Relaxed structures from a DFT study of an N vacancy near the interface of Si3N4 on the polar faces of Al0.25Ga0.75N

They can include metastable forms and reference structures, such as a clean host or a free molecule. Learned potentials proposed many of the starting structures, and made any amorphous part.

A periodic cell (Al40Ga110H42N291Si100, net moment 1 μB), relaxed in HSE06:
583
Lattice="11.0371 11.4701 0 -11.9201 11.4701 0 -0.3003 -0.2072 23.7841" pbc="T T T"
H -4.085 10.258 0.025
H 7.341 10.3 0.017
N 9.775 12.664 0.449
N 0.039 6.635 0.523
N -1.689 12.664 0.473
N -0.393 18.111 0.532
N -2.315 4.411 0.669
N -2.728 15.881 0.685
N 0.701 3.529 0.8
N 2.141 8.896 0.838
N -0.894 9.678 0.828
N -7.129 11.056 0.789
N 4.316 11.071 0.77
N -4.844 13.414 0.776
N 6.56 13.446 0.794
N 3.395 14.183 0.832
N 0.319 14.997 0.837
N -5.816 16.451 0.806
N 5.646 16.494 0.764
N 1.707 20.379 0.841
N -1.313 21.176 0.824
N 3.127 5.822 0.947
N -3.161 7.366 0.923
N -6.214 8.033 0.92
N 5.268 8.032 0.916
N -3.593 18.841 0.925
N -3.967 10.397 1.015
N 7.494 10.417 1.006
N -10.187 11.936 0.974
N 1.216 11.881 0.959
N 2.666 17.28 0.964
Ga 8.313 13.968 1.233
Al 0.434 1.689 1.329
Ga 2.604 4.061 1.251
Ga -1.329 7.858 1.334
Al -2.196 10.967 1.329
Al 9.273 10.975 1.313
Ga -3.116 13.965 1.251
Ga -1.757 19.345 1.332
Ga -0.536 4.882 1.384
Ga -3.647 5.57 1.442
Ga 1.794 7.046 1.355
Al -10.588 10.223 1.416
Al 0.86 10.184 1.423
Ga -5.336 11.722 1.413
Ga 6.112 11.737 1.412
Ga 2.939 12.36 1.44
Al -0.01 13.147 1.354
Ga -6.155 14.575 1.431
Ga 5.254 14.656 1.391
Ga -0.952 16.352 1.397
Ga 1.357 18.53 1.37
Al 4.79 6.255 1.456
Ga 7.007 8.629 1.545
Ga -7.553 9.317 1.502
Ga 3.919 9.318 1.49
Ga -8.437 12.386 1.454
Ga 2.147 15.567 1.458
Ga -4.066 17.039 1.456
Al 4.33 17.735 1.458
Ga -4.473 8.62 1.556
N 0.371 1.75 3.248
N -2.674 2.513 3.242
N -2.226 10.936 3.244
N 9.245 10.938 3.23
N 2.615 4.018 3.271
N -0.501 4.844 3.295
N -1.363 7.838 3.293
N 0.88 10.069 3.329
N -0.062 13.225 3.272
N -3.098 13.984 3.26
N -0.937 16.32 3.31
N -1.798 19.319 3.291
N 0.443 21.556 3.32
N -3.641 5.542 3.365
N -6.64 6.326 3.377
N 4.85 6.321 3.369
N 1.746 7.101 3.351
N -7.561 9.319 3.425
N 3.914 9.314 3.415
N -5.361 11.667 3.366
N 6.1 11.67 3.362
N -8.393 12.426 3.395
N 3.069 12.422 3.385
N -6.208 14.782 3.379
N 5.232 14.788 3.352
N 2.148 15.525 3.405
N -4.067 17.02 3.376
N 1.306 18.588 3.369
N -4.514 8.607 3.461
N 6.965 8.611 3.452
Ga -1.364 1.244 3.93
Ga 0.841 3.518 3.908
Ga -2.26 4.281 3.943
Al 3.058 5.801 3.856
Ga -0.911 9.641 3.934
Ga -10.213 11.926 3.901
Ga 1.263 11.911 3.916
Ga -1.795 12.709 3.948
Ga -4.883 13.466 3.945
Ga 6.569 13.479 3.919
Al 2.611 17.3 3.919
Ga -1.351 21.124 3.925
Ga -0.018 6.602 3.982
Ga -3.132 7.334 3.98
Al -6.247 8.073 4.02
Al 5.231 8.072 4.01
Al 2.157 8.841 3.989
Ga -3.999 10.426 3.974
Ga 7.47 10.434 3.965
Ga -7.099 11.137 4.037
Ga 4.361 11.137 4.03
Ga -7.987 14.232 3.965
Ga 3.475 14.223 3.987
Ga 0.378 14.99 3.966
Ga -2.695 15.757 3.958
Al -5.803 16.527 3.975
Al 5.659 16.521 3.974
Ga -0.458 18.082 3.992
Ga -3.568 18.817 3.979
Al 1.715 20.328 3.996
N 3.009 5.825 5.805
N 2.568 17.312 5.848
N -1.367 1.226 5.884
N 0.797 3.543 5.878
N -2.214 4.295 5.893
N -5.36 5.038 5.859
N -0.019 6.553 5.931
N -3.13 7.354 5.915
N -6.273 8.125 5.898
N 5.205 8.123 5.889
N 2.178 8.842 5.89
N -9.301 8.852 5.897
N -0.929 9.645 5.883
N -4.039 10.449 5.925
N 7.436 10.452 5.917
N -10.209 11.932 5.878
N 1.266 11.925 5.89
N -1.806 12.693 5.899
N -4.912 13.42 5.91
N 6.558 13.424 5.894
N -8.009 14.223 5.911
N 3.465 14.217 5.929
N 0.346 15.011 5.921
N -2.653 15.767 5.906
N -5.796 16.511 5.859
N -0.46 18.028 5.942
N -3.569 18.83 5.914
N -1.369 21.122 5.876
N -7.091 11.126 5.986
N 4.382 11.123 5.981
Ga 0.401 1.741 6.536
Ga -2.705 2.494 6.505
Ga 2.583 4.046 6.506
Al -0.478 4.793 6.503
Ga -3.592 5.551 6.495
Ga -6.694 6.315 6.516
Ga 4.778 6.311 6.498
Al 1.738 7.08 6.471
Ga -1.351 7.866 6.531
Ga -4.489 8.639 6.507
Ga 6.987 8.641 6.501
Al -7.571 9.362 6.523
Al 3.907 9.358 6.517
Ga -10.633 10.149 6.542
Ga 0.847 10.138 6.544
Ga -2.252 10.911 6.546
Ga 9.225 10.916 6.537
Al -5.355 11.676 6.538
Al 6.118 11.679 6.527
Ga -3.14 13.965 6.519
Ga -6.237 14.725 6.526
Ga 5.239 14.724 6.53
Ga 2.14 15.519 6.521
Al -0.923 16.27 6.525
Ga -4.032 17.027 6.498
Al 1.293 18.564 6.491
Ga -1.793 19.345 6.533
Ga -8.451 12.436 6.55
Ga 3.025 12.43 6.56
Ga -0.04 13.203 6.559
N -2.714 2.498 8.447
N -0.477 4.783 8.403
N -3.644 5.549 8.431
N 1.736 7.086 8.366
N 6.952 8.623 8.445
N -7.549 9.327 8.413
N 3.93 9.324 8.408
N -5.373 11.682 8.44
N 6.103 11.683 8.431
N -0.919 16.259 8.421
N -4.084 17.021 8.433
N 1.293 18.564 8.381
N 0.425 1.7 8.511
N 2.619 4.003 8.469
N -6.645 6.312 8.475
N 4.831 6.309 8.462
N -1.364 7.904 8.472
N -4.525 8.623 8.45
N -10.625 10.19 8.514
N 0.855 10.185 8.517
N -2.258 10.91 8.498
N 9.219 10.912 8.489
N -8.487 12.47 8.515
N 2.99 12.467 8.523
N -0.015 13.167 8.529
N -3.153 13.969 8.46
N -6.28 14.75 8.485
N 5.197 14.75 8.488
N 2.178 15.476 8.482
N -1.806 19.38 8.474
Ga -2.27 4.306 9.02
Al -5.365 5.029 9.05
Ga -0.029 6.595 9.016
Ga -3.157 7.355 9.014
Al -6.249 8.086 9.028
Al 5.228 8.083 9.021
Ga -2.713 15.778 9.03
Al -5.808 16.5 9.044
Ga -0.472 18.072 9.026
Ga -3.599 18.828 9.014
Ga -1.382 1.234 9.099
Ga 0.852 3.512 9.121
Ga 3.028 5.809 9.084
Ga 2.161 8.848 9.102
Ga -9.318 8.856 9.108
Ga -4.043 10.404 9.089
Ga 7.434 10.405 9.081
Ga -7.161 11.132 9.062
Ga 4.318 11.128 9.06
Ga -1.823 12.701 9.111
Ga -4.932 13.466 9.092
Ga 6.546 13.465 9.088
Al -8.015 14.226 9.096
Al 3.463 14.225 9.101
Ga 0.41 14.983 9.131
Ga 2.587 17.283 9.091
Ga -0.91 9.687 9.189
Al -10.195 11.924 9.156
Al 1.284 11.918 9.165
Ga -1.353 21.163 9.187
N -2.28 4.311 10.945
N -5.349 4.998 10.944
N -0.017 6.637 10.942
N -3.136 7.379 10.922
N -6.267 8.082 10.916
N 5.212 8.079 10.911
N -5.791 16.468 10.94
N -3.576 18.849 10.923
N -1.407 1.293 11.044
N 2.965 5.837 11.032
N 7.432 10.407 11.045
N -7.211 11.045 11.003
N 4.268 11.041 11
N -8.016 14.234 10.997
N 3.463 14.233 11.001
N -2.721 15.78 10.953
N 2.524 17.311 11.039
N -0.458 18.11 10.95
N 0.822 3.494 11.119
N -9.301 8.805 11.076
N 2.178 8.8 11.072
N -4.047 10.408 11.052
N -10.231 11.921 11.079
N 1.249 11.917 11.087
N -1.848 12.761 11.054
N -4.88 13.449 11.063
N 6.598 13.447 11.059
N 0.381 14.964 11.127
N -0.919 9.75 11.209
N -1.361 21.223 11.207
Ga -0.508 4.861 11.522
Ga -0.95 16.333 11.527
Al 0.357 1.706 11.639
Al -2.69 2.576 11.57
Ga -3.616 5.617 11.576
Ga -6.694 6.269 11.559
Ga 4.783 6.266 11.554
Ga -1.381 7.895 11.601
Ga -4.497 8.592 11.565
Ga 6.981 8.591 11.562
Al -7.553 9.263 11.599
Al 3.926 9.258 11.595
Ga -5.454 11.636 11.596
Ga 6.025 11.634 11.59
Al -0.083 13.175 11.646
Al -3.131 14.046 11.577
Ga -6.25 14.698 11.627
Ga 5.23 14.696 11.628
Ga -4.058 17.087 11.578
Ga -1.822 19.368 11.603
Al 1.668 7.067 11.673
Ga 9.131 11.025 11.749
Ga -8.444 12.435 11.7
Ga 3.037 12.432 11.701
Al 1.227 18.541 11.678
Ga 2.604 4.054 11.78
Ga -2.346 11.023 11.756
Ga 2.164 15.526 11.782
Ga -10.536 10.119 11.863
Ga 0.944 10.113 11.863
H 0.243 1.504 13.218
H -0.199 12.978 13.224
H -8.225 12.592 13.284
H 3.267 12.59 13.285
N -2.543 2.945 13.376
N -0.69 5.199 13.449
N 6.965 8.27 13.449
N -5.831 11.499 13.43
N 5.648 11.493 13.423
N -2.98 14.414 13.382
N -3.409 5.769 13.491
N -6.475 6.103 13.458
N 5.001 6.097 13.453
N 1.378 7.155 13.545
N -1.502 7.813 13.494
N -4.513 8.277 13.452
N -1.129 16.668 13.454
N -3.85 17.234 13.492
N -1.943 19.281 13.496
N -7.433 8.688 13.554
N 4.044 8.682 13.55
N 0.938 18.63 13.55
N 2.938 4.278 13.66
N -6.359 14.609 13.736
N 5.121 14.609 13.734
N 2.498 15.753 13.661
N -9.914 9.838 13.816
N 1.563 9.831 13.815
N -2.909 11.476 13.813
N 8.57 11.475 13.804
H -0.027 4.535 13.876
Si -2.335 4.565 13.922
H -7.226 9.621 13.943
H 4.252 9.615 13.941
Si -2.773 16.034 13.927
H -0.465 16.005 13.88
Si -3.098 7.411 14.007
Si -6.004 7.615 14.044
Si 5.474 7.608 14.039
H -5.39 14.867 13.951
H 6.09 14.863 13.951
Si -3.539 18.876 14.005
Si -0.23 6.84 14.113
Si -0.669 18.31 14.116
Si -7.383 16.121 14.219
Si 4.098 16.124 14.219
H 0.442 2.652 14.306
Si 2.37 8.345 14.313
H 0.002 14.122 14.311
Si 1.929 19.822 14.315
H -2.17 10.985 14.366
H 9.311 10.986 14.357
Si -4.532 11.199 14.496
Si 6.947 11.194 14.489
Si -6.315 12.829 14.46
Si 5.16 12.822 14.452
Si -3.085 13.199 14.569
Si 8.391 13.197 14.561
N 0.543 3.393 15.008
N 0.104 14.862 15.014
Si 2.161 3.91 15.128
Si -10.59 10.609 15.113
Si 0.888 10.605 15.11
N 6.813 12.86 15.148
Si 1.723 15.382 15.128
N -4.664 12.866 15.156
N -10.401 12.28 15.39
N 1.077 12.276 15.38
N -0.815 10.656 15.53
N -1.257 22.127 15.525
N -2.29 4.316 15.588
N -2.725 15.787 15.594
N -3.035 7.864 15.713
N -8.566 14.222 15.716
N 2.916 14.22 15.709
N -3.476 19.32 15.712
N -1.387 1.841 15.758
N -5.809 7.669 15.756
N 5.668 7.654 15.751
N -4.904 10.194 15.801
N 6.574 10.18 15.787
N 4.207 11.948 15.767
N -7.268 11.958 15.774
N -1.827 13.311 15.768
N -0.407 6.793 15.865
N -0.847 18.257 15.868
Si -0.876 3.462 16.02
N 2.792 8.045 16.006
N -8.686 8.058 16.008
Si -1.313 14.932 16.029
N -7.238 16.312 15.952
N 4.245 16.313 15.951
Si -0.108 0.812 16.134
Si -0.545 12.282 16.136
Si 2.573 12.658 16.143
H -2.456 5.106 16.195
Si -8.904 12.661 16.153
H -2.894 16.576 16.201
N 1.925 5.257 16.259
Si -4.463 8.601 16.296
Si 7.014 8.587 16.287
N 1.489 16.73 16.258
Si -1.694 7.589 16.746
Si 4.356 7.931 16.749
N 1.268 10.022 16.748
Si -2.136 19.049 16.748
Si -7.124 7.944 16.751
N -10.215 10.025 16.752
Si -6.228 10.882 16.786
Si 5.251 10.869 16.773
Si 4.076 14.823 16.844
H 5.953 13.528 16.925
Si -7.404 14.824 16.853
Si 0.467 5.755 17.006
H -5.527 13.533 16.956
Si 0.031 17.224 17.009
Si 3.418 5.401 17.062
Si 2.983 16.874 17.06
Si -0.83 21.672 17.146
Si -0.381 10.203 17.15
Si 2.492 9.162 17.445
N -7.258 9.591 17.387
N 4.223 9.579 17.375
N -0.438 4.224 17.461
Si -8.989 9.17 17.452
N -0.872 15.689 17.473
N -6.252 13.847 17.605
N 5.229 13.835 17.58
H -4.699 6.072 17.695
H -5.136 17.516 17.707
N -1.202 8.923 17.787
N -9.318 12.833 17.803
N 2.136 12.834 17.787
N -1.644 20.386 17.783
N -0.171 0.318 17.853
N -2.107 6.443 17.941
N -0.6 11.788 17.86
N -2.543 17.899 17.945
N 4.035 6.707 17.959
N -4.425 8.784 18.013
N 7.05 8.762 18.003
N 6.376 11.593 18.03
N 3.593 18.186 17.956
N 3.48 4.016 18.07
N -5.121 11.604 18.055
N 3.039 15.484 18.063
H -9.848 12.086 18.222
H 1.579 12.098 18.19
N 0.573 6.752 18.44
N 0.139 18.224 18.442
H -3.201 13.619 18.537
H 8.262 13.631 18.481
Si -3.579 6.013 18.649
Si -4.141 10.376 18.737
Si 7.335 10.356 18.724
Si -4.012 17.462 18.657
Si -9.26 14.213 18.811
Si 2.217 14.208 18.797
N -1.872 2.218 18.941
Si -1.453 3.9 18.892
Si -1.883 15.367 18.91
Si -6.051 12.769 19.041
Si 5.441 12.756 19.011
N -2.289 13.685 18.977
N -3.156 4.446 19.193
Si -0.942 6.524 19.226
N 2.089 8.848 19.183
N -9.39 8.857 19.191
Si 9.871 12.16 19.247
N -3.594 15.901 19.216
Si -1.374 17.988 19.228
N 8.942 10.67 19.335
Si -1.573 12.162 19.273
N -2.528 10.684 19.353
Si -1.396 9.307 19.485
Si -1.839 20.771 19.482
Si -5.012 8.145 19.578
Si 6.473 8.12 19.569
Si 4.24 6.277 19.685
Si 3.807 17.767 19.679
N 1.252 3.038 19.794
Si 1.574 7.27 19.784
N 4.52 11.41 19.812
N 0.844 14.509 19.825
Si 1.138 18.746 19.788
N -0.586 4.986 19.925
N -6.98 11.459 19.87
N -1.009 16.454 19.935
N -8.164 13.801 20.043
N 3.355 13.768 19.982
N 4.954 16.389 20.031
N 2.528 5.862 20.124
N -4.013 6.878 20.101
N -6.617 7.947 20.134
N 4.867 7.925 20.127
N -6.539 16.378 20.083
N 2.098 17.342 20.125
N -4.446 18.332 20.105
N -1.613 7.786 20.17
N 6.613 9.75 20.165
N -4.874 9.776 20.176
N 5.933 13.966 20.223
N -2.048 19.249 20.168
Si -4.404 4.07 20.289
N -5.561 13.966 20.259
Si -4.851 15.536 20.316
N -0.048 9.896 20.433
Si -9.788 10.08 20.424
Si 1.698 10.067 20.42
N -9.82 11.802 20.357
N 1.68 11.794 20.358
N -0.497 21.366 20.434
Si 1.085 4.66 20.454
Si 0.666 16.136 20.466
Si 4.43 14.846 20.613
Si 4.76 9.739 20.651
Si -6.725 9.781 20.668
Si -8.207 12.24 20.727
Si 3.313 12.205 20.655
Si -7.061 14.838 20.687
Si 1.059 1.603 20.863
H -0.403 10.71 20.948
Si 0.674 13.076 20.904
H -0.86 22.184 20.936
N -0.551 0.936 20.957
N -0.944 12.411 20.993
Si -2.819 7.389 21.32
H 0.124 8.229 21.346
Si -3.248 18.846 21.321
H -0.316 19.699 21.348
N 0.668 7.369 21.394
N 0.235 18.843 21.399
N -8.365 9.931 21.532
N 3.119 9.892 21.517
Si -4.246 10.116 21.771
Si 7.234 10.088 21.762
N -4.166 4.341 22.028
N 7.897 11.743 22.015
N -3.553 11.758 22.036
N -4.586 15.793 22.055
N 0.729 4.826 22.168
N -1.964 6.041 22.213
N 8.178 8.744 22.176
N -3.316 8.757 22.175
N 0.32 16.304 22.181
N -2.387 17.503 22.217
N 5.51 10.142 22.251
N -5.973 10.196 22.26
H 7.091 12.291 22.331
N 3.612 12.41 22.333
N 4.045 15.118 22.269
Si -1.705 1.251 22.352
N 1.542 2.276 22.36
N -1.439 3.034 22.351
H -6.055 6.147 22.404
H -4.341 12.3 22.404
N -7.973 12.455 22.435
Si -2.108 12.725 22.378
N 1.214 13.768 22.395
N -1.816 14.505 22.389
N -7.435 15.101 22.353
H 5.464 6.131 22.462
Si -0.195 6.244 22.484
Si -0.62 17.714 22.493
Si -2.559 4.415 22.68
Si -2.968 15.876 22.694
Si 4.038 10.826 22.803
Si -7.453 10.867 22.827
Si -6.166 16.202 22.838
Si 5.295 16.228 22.792
Si 0.281 3.346 22.862
Si 2.968 13.881 22.896
Si -0.079 14.824 22.898
Si -8.668 13.964 23.001
H 1.908 8.683 23.602
H -1.241 9.459 23.59
H 1.482 20.159 23.606
H -1.659 20.951 23.586
H -3.519 7.321 23.699
H -6.484 7.881 23.685
H 4.996 7.875 23.681
H -3.951 18.787 23.699
